Relaxed structures: amorphous Zn40Si30W20Sn10 oxide

A learned potential made each cell by melting and quenching, and DFT then relaxed it at 0 K.

A cell of the glass, with its volume free (O65Si11Sn4W7Zn14), relaxed in r2SCAN+rVV10:
101
Lattice="11.2842 0 0 0 11.2842 0 0 0 11.2842" pbc="T T T"
Sn 7.553 4.577 0.246
O 10.702 8.103 0.203
O 4.699 8.426 0.228
Si 7.795 10.381 0.208
O 6.419 11.242 0.244
O 0.192 0.64 0.27
O 5.462 5.024 0.266
O 4.496 1.64 0.381
Si 5.293 0.531 1.249
O 8.642 3.268 1.2
O 8.53 10.447 1.652
O 4.364 10.533 1.669
Zn 10.396 11.169 1.677
Si 5.314 5.372 1.847
O 11.249 3.512 1.948
W 10.714 7.951 2.023
O 6.944 5.357 2.144
W 4.283 8.694 2.078
O 4.647 6.779 2.221
Si 9.791 2.978 2.345
O 9.058 7.448 2.36
O 2.624 8.593 2.419
O 5.989 1.105 2.596
O 4.597 4.116 2.591
O 0.536 6.674 2.582
O 11.138 9.571 2.611
O 9.674 1.384 2.657
Zn 0.913 4.803 2.836
Zn 7.899 0.577 2.895
Zn 7.937 6.277 3.454
O 5.277 8.94 3.627
O 9.37 3.657 3.796
Si 4.119 3.936 4.126
O 2.563 4.572 4.109
O 3.394 11.219 4.16
Zn 5.309 0.747 4.431
O 9.081 9.241 4.584
O 7.333 0.101 4.687
O 4.114 2.448 4.751
O 9.283 5.955 4.805
Si 9.926 4.515 5.048
O 0.29 4.699 4.952
O 4.978 4.968 5.006
O 6.785 6.863 4.994
O 1.173 10.212 5.322
Si 8.214 10.299 5.489
Si 1.798 4.961 5.565
Sn 5.542 8.691 5.586
Zn 10.758 9.625 5.59
W 2.874 10.5 5.675
Zn 8.713 7.541 5.773
Si 5.978 5.767 5.987
O 3.445 8.726 6.011
Zn 2.612 2.135 6.118
O 2.032 6.442 6.069
O 5.024 10.656 6.066
O 7.285 9.227 6.358
O 0.512 1.965 6.485
O 9.683 3.761 6.471
O 9.397 10.866 6.495
O 2.393 3.923 6.641
O 5.104 7.003 6.7
O 10.605 8.075 6.663
O 2.817 0.459 6.978
O 6.68 4.825 7.028
Sn 3.202 7.177 7.507
O 8.75 6.653 7.609
W 10.827 2.832 7.679
Zn 5.644 11.205 7.822
O 7.419 0.711 7.877
Si 9.888 7.708 8.037
O 0.27 4.296 8.427
O 1.699 8.198 8.359
Sn 9.07 11.025 8.502
O 9.582 1.878 8.557
Zn 7.634 5.479 8.607
Zn 2.179 4.174 8.708
O 3.486 5.613 8.678
O 4.173 8.438 8.823
O 9.155 8.948 8.831
O 11.145 10.799 8.816
Zn 6.965 2.205 8.871
O 5.105 1.382 9.011
O 6.339 9.81 9.024
O 0.807 1.937 9.156
O 10.83 7.093 9.228
O 6.287 6.858 9.448
O 6.858 3.858 9.727
Zn 4.82 4.709 9.738
O 3.439 3.218 9.843
W 5.619 8.434 9.883
W 0.963 0.349 9.997
O 2.832 0.525 10.021
W 1.003 8.043 10.023
Si 3.969 1.709 10.109
O 8.587 5.858 10.517
Zn 8.849 7.737 10.541
O 8.795 11.094 10.457
O 1.419 9.707 10.619
O 1.971 6.916 10.872
O 7.367 8.817 11.171

A cell of the glass, with its volume free (O64Si11Sn3W7Zn15), relaxed in r2SCAN+rVV10:
100
Lattice="10.8046 0 0 0 10.8046 0 0 0 10.8046" pbc="T T T"
O 8.622 8.863 0.315
O 4.095 10.181 0.406
O 10.041 2.127 0.66
O 5.487 1.757 0.761
O 4.082 6.223 0.845
W 3.932 0.977 1.03
O 6.793 4.307 1.009
O 1.844 0.926 1.409
O 5.803 8.35 1.367
O 1.106 3.819 1.701
Zn 1.072 5.727 1.73
O 10.246 6.694 1.669
Si 8.767 9.581 1.818
Zn 1.383 9.679 1.783
W 0.51 2.176 1.877
O 2.958 8.361 1.957
O 10.308 9.984 2.145
O 7.795 0.049 2.164
W 4.547 7.402 2.158
W 6.588 4.428 2.744
O 4.063 0.779 2.911
O 8.261 8.528 2.995
O 5.503 6.112 3.053
O 4.864 3.708 3.167
O 7.113 2.728 3.318
O 8.04 5.308 3.306
Zn 9.201 6.853 3.272
Zn 6.588 9.604 3.283
O 10.366 1.876 3.352
O 2.178 5.919 3.383
O 2.283 2.547 3.633
Zn 8.462 1.407 3.708
O 1.524 10.609 3.825
Zn 5.494 1.794 3.868
O 0.234 7.725 3.868
O 5 8.642 3.863
Zn 3.249 4.345 3.963
Zn 10.569 9.534 4.086
Si 1.585 7.067 4.4
W 2.535 1.047 4.626
O 2.651 8.235 4.589
O 6.741 0.093 4.802
Si 3.988 8.933 5.115
O 0.188 4.278 5.167
O 9.332 10.445 5.187
O 4.197 2.08 5.387
O 3.681 10.491 5.402
O 8.648 2.143 5.62
O 4.071 5.232 5.582
O 9.313 6.841 5.603
O 6.721 6.01 5.659
Si 7.81 10.171 5.786
O 1.389 1.514 5.935
O 1.359 6.553 5.944
O 7.44 8.591 5.905
W 10.455 5.419 6.335
Si 7.81 7.053 6.29
Sn 10.213 1.267 6.413
Si 5.501 5.182 6.355
O 5.935 3.577 6.562
O 4.305 8.243 6.551
Si 4.817 2.388 6.842
O 8.938 4.703 6.826
Zn 3.193 6.565 6.814
O 0.243 10.344 7.147
Zn 8.064 3.102 7.341
O 7.908 10.772 7.308
O 5.594 1.176 7.577
O 3.595 2.835 7.799
O 5.256 5.867 7.769
O 7.865 6.868 7.888
O 9.845 2.316 8.026
O 0.45 5.254 8.006
Zn 4.454 9.198 8.217
Si 6.786 0.421 8.418
O 2.844 6.046 8.661
O 10.54 8.186 8.744
O 2.525 9.681 8.675
W 0.71 9.73 8.781
O 7.392 4.235 8.928
O 6.134 9.895 9.046
Si 1.5 5.32 9.224
Si 7.809 5.799 9.162
O 7.465 1.478 9.438
Si 3.336 3.092 9.383
O 1.91 3.804 9.602
Zn 9.452 1.627 9.729
Sn 4.714 5.996 9.671
O 4.467 7.964 9.699
O 10.792 0.19 9.76
O 4.601 3.976 9.93
O 9.202 5.932 9.918
O 6.642 6.502 10.106
O 3.235 1.741 10.231
Zn 6.492 3.067 10.308
Zn 6.652 8.505 10.35
O 1.076 6.127 10.54
Zn 2.921 8.505 10.614
Sn 10.214 7.447 10.666
O 1.046 8.842 10.802

A cell of the glass, with its volume free (O63Si10Sn4W7Zn14), relaxed in r2SCAN+rVV10:
98
Lattice="10.8941 0 0 0 10.8941 0 0 0 10.8941" pbc="T T T"
O 3.392 8.916 0.001
O 5.948 0.611 0.067
Si 6.397 2.16 0.079
O 0.574 1.191 0.582
O 4.333 6.268 0.731
Zn 8.532 6.811 0.655
O 7.3 5.249 0.827
Sn 4.246 10.738 0.903
O 8.597 10.1 0.99
O 5.673 9.21 1.082
W 10.254 10.69 1.308
O 0.119 4.375 1.4
O 7.009 2.698 1.494
O 1.837 7.239 1.454
O 4.293 1.634 1.947
Si 7.26 4.206 2.075
O 9.721 7.293 2.143
Zn 0.405 6.205 2.232
O 9.638 1.139 2.492
Zn 10.119 2.948 2.453
O 7.37 7.889 2.547
O 0.246 9.712 2.459
Zn 4.563 5.937 2.633
Si 6.007 8.736 2.587
O 3.239 10.033 2.55
Zn 1.841 8.719 2.663
O 8.659 4.158 2.901
O 2.809 5.165 3.046
O 6.031 4.666 3.086
O 4.849 7.758 3.269
Si 8.801 7.964 3.34
O 0.974 2.862 3.432
O 5.901 10.024 3.583
Sn 4.095 1.757 3.817
O 9.077 9.389 4.008
O 0.294 5.409 4.057
Zn 8.849 0.31 4.202
W 1.789 4.247 4.174
Sn 4.076 9.43 4.348
Zn 9.305 5.118 4.513
O 8.786 6.94 4.596
O 2.332 8.368 4.649
O 3.226 3.211 4.804
O 5.724 2.249 4.892
Zn 6.316 4.244 4.956
O 3.536 0.351 5.061
O 8.805 1.684 5.402
O 8.144 4.23 5.74
O 1.589 4.578 6.091
O 5.129 5.207 6.088
Zn 9.518 7.824 6.141
O 4.855 9.044 6.125
O 6.501 0.151 6.268
Si 2.07 8.166 6.294
Si 5.776 1.572 6.391
Si 8.361 2.784 6.451
O 0.624 7.431 6.556
O 8.018 8.932 6.629
O 3.234 7.03 6.748
Zn 2.847 0.431 6.993
O 2.25 9.552 7.035
O 1.736 2.098 7.099
O 6.837 2.573 7.131
W 6.389 9.368 7.088
O 4.514 1.609 7.395
O 6.02 7.408 7.504
W 4.686 6.154 7.553
O 9.175 6.493 7.62
W 1.851 3.744 7.691
O 9.292 2.777 7.779
O 3.532 4.312 8.018
O 10.301 9.078 8.239
O 0.527 4.836 8.431
Zn 5.218 3.149 8.543
Sn 10.806 7.096 8.521
Zn 7.577 6.577 8.646
O 5.987 5.157 8.682
O 6.257 9.806 8.788
O 1.057 0.386 8.944
O 9.412 0.55 9.242
O 3.943 6.708 9.212
Si 10.632 10.33 9.162
Si 9.059 2.145 9.259
O 1.534 7.55 9.521
O 1.591 2.89 9.653
O 7.561 2.261 9.817
O 7.741 7.73 10.135
Si 1.614 1.292 10.201
O 9.967 3.093 10.215
O 10.25 5.99 10.312
O 3.096 0.814 10.502
O 5.261 3.21 10.456
W 0.394 4.469 10.504
Zn 5.614 5.191 10.645
O 1.992 5.258 10.643
Zn 7.117 9.521 10.608
W 2.904 7.223 10.737
O 10.857 9.741 10.666

A cell of the glass, with its volume free (O63Si11Sn3W7Zn14), relaxed in r2SCAN+rVV10:
98
Lattice="10.9526 0 0 0 10.9526 0 0 0 10.9526" pbc="T T T"
O 6.361 3.866 0.149
O 6.532 10.41 0.222
Si 6.444 8.795 0.429
O 10.317 3.401 0.462
O 4.819 6.032 0.473
O 7.845 8.151 0.839
Si 5.472 4.655 1.217
O 2.715 7.686 1.266
Si 0.678 10.113 1.256
O 10.389 0.267 1.443
Si 4.201 7.21 1.546
O 5.254 8.438 1.483
O 8.285 1.992 1.683
W 9.983 2.032 1.673
O 4.17 3.803 1.698
O 1.843 5.02 1.678
W 1.03 6.609 1.714
O 0.048 8.678 1.739
O 1.379 2.346 1.792
O 10.272 6.179 2.005
Zn 9.123 7.76 2.141
O 1.848 10.435 2.327
O 6.468 5.144 2.377
W 2.56 3.342 2.633
O 4.218 6.47 3.009
O 10.206 2.47 3.383
O 3.514 2.014 3.465
O 1.423 7.068 3.506
Zn 1.353 9.004 3.658
Zn 3.065 0.117 3.757
O 7.012 2.722 4.049
O 1.813 4.047 4.075
Sn 5.802 5.755 4.132
O 5.078 0.039 4.247
O 8.7 0.491 4.231
O 8.861 7.85 4.176
O 3.429 9.076 4.407
Zn 5.161 2.228 4.542
Zn 3.152 7.171 4.52
W 8.599 2.229 4.625
O 4.789 4.303 4.932
O 7.595 5.587 4.926
Zn 8.966 9.645 4.95
O 0.086 9.708 4.864
O 5.545 7.632 5.004
O 9.55 3.785 5.202
W 5.225 9.478 5.25
O 2.057 0.301 5.49
Zn 1.141 5.115 5.503
W 8.886 6.656 5.639
O 6.982 9.833 5.641
O 10.636 6.327 5.735
O 10.761 1.643 6.116
O 2.714 6.259 6.115
W 0.462 10.929 6.241
O 8.212 2.004 6.469
O 5.029 2.076 6.484
Zn 4.977 3.984 6.846
O 9.585 10.3 6.774
O 8.287 7.68 6.934
O 4.561 9.879 6.882
Zn 7.859 0.098 7.049
Sn 9.858 3.291 7.095
O 0.94 3.863 7.126
O 8.792 5.118 7.233
O 6.025 5.321 7.683
Si 2.844 6.207 7.721
O 0.971 10.43 7.941
O 3.253 4.584 8.016
Sn 4.638 1.016 8.063
O 2.642 1.914 8.233
Si 2.073 3.434 8.254
Si 7.531 5.129 8.273
O 1.373 6.484 8.307
O 6.5 0.063 8.44
O 3.942 7.135 8.447
Zn 4.46 8.977 8.749
O 10.168 2.607 8.915
O 7.635 3.624 8.854
O 10.181 7.862 9.043
Zn 8.227 8.011 9.173
Zn 10.506 9.771 9.162
O 5.239 2.471 9.282
O 3.844 10.672 9.328
Zn 2.046 0.306 9.397
O 7.568 6.229 9.444
Zn 5.525 6.407 9.45
Si 0.182 6.63 9.385
O 10.314 5.216 9.478
O 8.602 10.032 9.52
O 1.455 3.66 9.754
Si 7.333 0.026 9.884
Si 6.673 2.844 9.894
Si 10.785 3.733 9.91
O 6.002 8.319 9.85
O 7.616 1.571 10.238
O 0.937 10.268 10.611
O 0.867 6.836 10.815

A cell of the glass, with its volume free (O63Si11Sn3W7Zn14), relaxed in r2SCAN+rVV10:
98
Lattice="11.1809 0 0 0 11.1809 0 0 0 11.1809" pbc="T T T"
O 10.931 7.504 0.085
O 4.209 7.562 0.211
O 6.122 9.588 0.282
O 8.149 1.966 0.444
O 0.71 2.152 0.664
Si 0.461 8.829 0.703
W 10.373 5.848 0.751
W 9.868 2.137 0.882
O 6.528 6.488 0.986
O 9.913 3.92 1.052
O 3.339 10.347 1.209
O 10.66 9.964 1.289
O 5.85 3.852 1.436
W 4.387 0.541 1.504
O 0.812 5.438 1.483
Zn 3.291 8.431 1.663
O 9.284 6.372 1.955
O 1.391 8.422 1.984
O 3.498 1.907 2.241
O 10.017 1.412 2.446
Zn 1.554 1.866 2.358
O 5.406 11.138 2.833
Zn 0.369 10.003 2.951
W 6.422 3.829 3.106
Zn 1.403 4.842 3.103
O 8.291 3.71 3.259
O 1.671 0.22 3.36
O 3.852 8.093 3.519
O 5.727 2.381 3.755
O 0.884 3.144 3.801
O 5.864 5.228 4.05
O 2.865 5.414 4.093
Zn 5.151 0.537 4.659
Si 8.851 3.846 4.804
W 3.337 6.988 4.819
Si 1.717 0.07 4.962
O 9.528 5.23 5.097
O 0.599 10.002 5.077
O 9.852 2.593 5.273
Si 0.343 2.715 5.259
O 5.994 10.089 5.501
O 8.801 10.162 5.47
O 7.45 3.505 5.6
O 7.237 7.495 5.638
O 3.207 11.168 5.572
O 0.897 1.268 5.71
O 1.907 7.614 5.666
Zn 6.242 5.838 5.946
O 4.571 6.814 6.084
W 7.369 9.2 6.133
O 5.303 1.747 6.227
O 0.693 3.691 6.459
Sn 10.503 9.884 6.598
Si 6.42 2.811 6.7
Zn 9.83 6.197 6.679
O 9.558 8.197 6.989
O 5.641 4.232 7.124
Zn 3.887 0.696 7.22
Zn 9.255 2.212 7.277
O 2.677 4.932 7.513
Zn 1.657 7.38 7.61
O 9.878 0.387 7.676
O 0.319 5.958 7.714
O 7.372 2.138 7.797
Si 1.1 4.532 7.784
O 0.853 9.223 7.834
O 7.215 9.339 7.93
O 8.317 6.034 8.017
O 9.624 3.777 8.223
Sn 4.133 4.024 8.441
O 3.266 2.162 8.498
Zn 8.628 7.87 8.65
O 4.776 0.153 8.88
O 1.331 0.258 8.938
O 2.931 7.487 8.946
Si 8.763 4.842 9.058
O 1.052 3.711 9.194
Si 9.532 0.192 9.317
Si 0.776 9.969 9.289
O 5.626 7.479 9.399
O 7.984 0.254 9.635
O 10.305 9.964 9.565
Zn 6.358 10.447 9.577
O 5.298 2.835 9.662
Si 4.396 1.445 9.848
Zn 7.272 2.241 9.867
O 7.487 4.247 9.863
Si 4.069 6.994 9.873
Sn 1.37 1.932 9.964
O 4.342 5.34 9.954
O 10.295 1.399 10.15
O 9.71 5.53 10.205
O 8.082 7.992 10.416
O 1.399 9.327 10.612
O 3.104 1.459 10.856
Zn 6.062 4.833 11
W 6.424 7.875 11.059
O 5.43 0.939 11.179
